Relaxed structures from a DFT study of atomic F adsorbed on a free monolayer of WS2

They can include metastable forms and reference structures, such as a clean host or a free molecule. Learned potentials proposed many of the starting structures, and made any amorphous part.

A slab (FS32W16, net moment 1 μB), relaxed in r2SCAN+rVV10 with the first atom held:
49
Lattice="12.6823 0 0 -6.3411 10.9832 0 0 0 20" pbc="T T F"
S 1.585 0.915 5
S 4.756 0.915 4.999
S 7.927 0.915 5
S 11.097 0.919 4.99
S -0.002 3.662 4.994
S 3.17 3.658 4.995
S 6.342 3.658 4.995
S 9.514 3.662 4.994
S -1.585 6.408 4.995
S 1.583 6.408 4.992
S 4.756 6.405 4.992
S 7.929 6.408 4.992
S -3.171 9.155 4.997
S 0 9.155 4.997
S 3.169 9.152 4.993
S 6.343 9.152 4.993
W -0.001 1.836 6.564
W 3.17 1.829 6.561
W 6.342 1.829 6.561
W 9.513 1.836 6.564
W -1.585 4.578 6.558
W 1.585 4.579 6.555
W 4.756 4.575 6.556
W 7.927 4.579 6.555
W -3.171 7.323 6.557
W 0 7.323 6.557
W 3.169 7.319 6.554
W 6.343 7.319 6.554
W -4.756 10.068 6.56
W -1.585 10.068 6.56
W 1.586 10.068 6.56
W 4.756 10.062 6.551
S 1.587 0.913 8.126
S 4.756 0.915 8.124
S 7.924 0.913 8.126
S 11.097 0.941 8.09
S 0.004 3.671 8.121
S 3.17 3.663 8.12
S 6.342 3.663 8.12
S 9.508 3.671 8.121
S -1.585 6.409 8.12
S 1.585 6.407 8.118
S 4.756 6.405 8.117
S 7.927 6.407 8.118
S 3.168 9.146 8.118
S 6.344 9.146 8.118
S -3.17 9.152 8.122
S 0 9.152 8.122
F 11.096 1.635 9.825

A slab (FS32W16, net moment 1 μB), relaxed in r2SCAN+rVV10 with the first atom held:
49
Lattice="12.6823 0 0 -6.3411 10.9832 0 0 0 20" pbc="T T F"
S 1.585 0.915 5
S 4.754 0.918 5.004
S 7.924 0.918 5.004
S 11.093 0.915 5
S -0.002 3.665 4.997
S 3.168 3.661 5.007
S 6.339 3.661 5.006
S 9.51 3.661 5.007
S -1.586 6.408 5.001
S 1.581 6.408 5.001
S 4.753 6.404 5.002
S 7.925 6.404 5.002
S -3.171 9.154 4.999
S -0.002 9.154 5.001
S 3.166 9.154 4.999
S 6.339 9.151 4.999
W -0.002 1.825 6.558
W 3.168 1.831 6.568
W 6.339 1.831 6.567
W 9.51 1.831 6.567
W -1.586 4.582 6.57
W 1.582 4.582 6.57
W 4.753 4.575 6.568
W 7.925 4.575 6.568
W -3.172 7.325 6.562
W -0.002 7.324 6.564
W 3.168 7.325 6.562
W 6.339 7.321 6.563
W -4.756 10.065 6.561
W -1.587 10.069 6.564
W 1.583 10.069 6.564
W 4.752 10.065 6.561
S 1.585 0.909 8.126
S 4.754 0.914 8.129
S 7.924 0.914 8.129
S 11.092 0.909 8.125
S -0.002 3.687 8.096
S 3.17 3.659 8.133
S 6.339 3.661 8.13
S 9.508 3.659 8.133
S -1.591 6.417 8.128
S 1.587 6.417 8.128
S 4.753 6.409 8.127
S 7.925 6.409 8.127
S -3.172 9.153 8.126
S -0.002 9.155 8.127
S 3.168 9.153 8.125
S 6.339 9.152 8.123
F -0.002 4.378 9.834
